Be2PdO4 (Cmmm)

Be2PdO4 was modelled from Mg2PdO4 (Cmmm; itself a constructed crystal) by replacing Mg by Be.

Method
The geometry is from r2SCAN (our DFT code, 500 eV cutoff) under symmetry constraints. Single-point runs followed with the hybrid HSE06 (VASP). Values from PBEsol (VASP) follow a separate relaxation.

Computing times, on virtual CPUs of a shared AMD EPYC server
Method | k-points | One run
r2SCAN (our DFT code) | 5×5×8 | 21 s on 1 CPU
PBEsol (VASP) | 5×5×8 | not given
r2SCAN+D3(BJ) (our DFT code) | 5×5×8 | 10 s on 1 CPU
SCAN+rVV10 (VASP) | 5×5×8 | not given
CAM-B3LYP (our DFT code) | 3×3×4 | 22 s on 1 CPU
HSE06 (VASP) | 3×3×4 | not given
RPA@r2SCAN (VASP) | n/a | not given
One run is the wall time to compute the 7-atom cell from scratch, at fixed geometry with those k-points, plus any analysis of its bands, orbitals and charges, which differs between methods. The RPA's time for a cell covers about twenty starts of its program, on the primitive cell and several k-meshes, which count as one run.

A machine-learned potential finds that this structure, once disturbed, distorts and gains at least 264 meV per atom.

Properties
Property | r2SCAN | HSE06 | PBEsol
Band gap (eV) | 2.15 | 3.47 | 1.70
Formation energy (eV/atom) | −1.365 | n/a | −1.364
Volume per atom (Å³) | 8.45 | n/a | 8.40
Harmonic-mean electron mass (m_e) | 0.654 | n/a | 0.629
Harmonic-mean hole mass (m_e) | 2.00 | n/a | 1.97
Mean electronic permittivity | 5.45 | n/a | 5.86

In r2SCAN the gap is direct; the valence edge is mainly O p and Pd d; the conduction edge is mainly Pd d and O p. CAM-B3LYP typically makes a semiconductor's gap 2.5 eV too wide. The hybrid CAM-B3LYP in our DFT code disagrees on the band gap, giving 6.53 eV.

Stability
At 0 K, r2SCAN finds it unstable, with imaginary vibration at the zone centre (down to 408i cm⁻¹). The RPA's numerical error is about 5 meV per atom in a crystal with a clear gap and 15 in one without, or at times three times that, so it doesn't resolve smaller differences. In RPA@r2SCAN (VASP), at the r2SCAN geometry, this crystal's formation energy from the elements is −1.392 eV/atom.

Structure
data_Be2PdO4
_symmetry_space_group_name_H-M 'Cmmm'
_symmetry_Int_Tables_number 65
_cell_length_a 5.342
_cell_length_b 7.914
_cell_length_c 2.799
_cell_angle_alpha 90
_cell_angle_beta 90
_cell_angle_gamma 90
loop_
_atom_site_label
_atom_site_fract_x
_atom_site_fract_y
_atom_site_fract_z
O1 0.246 0 0
O2 0 0.2528 0.5
Be1 0.25 0.25 0
Pd1 0 0.5 0.5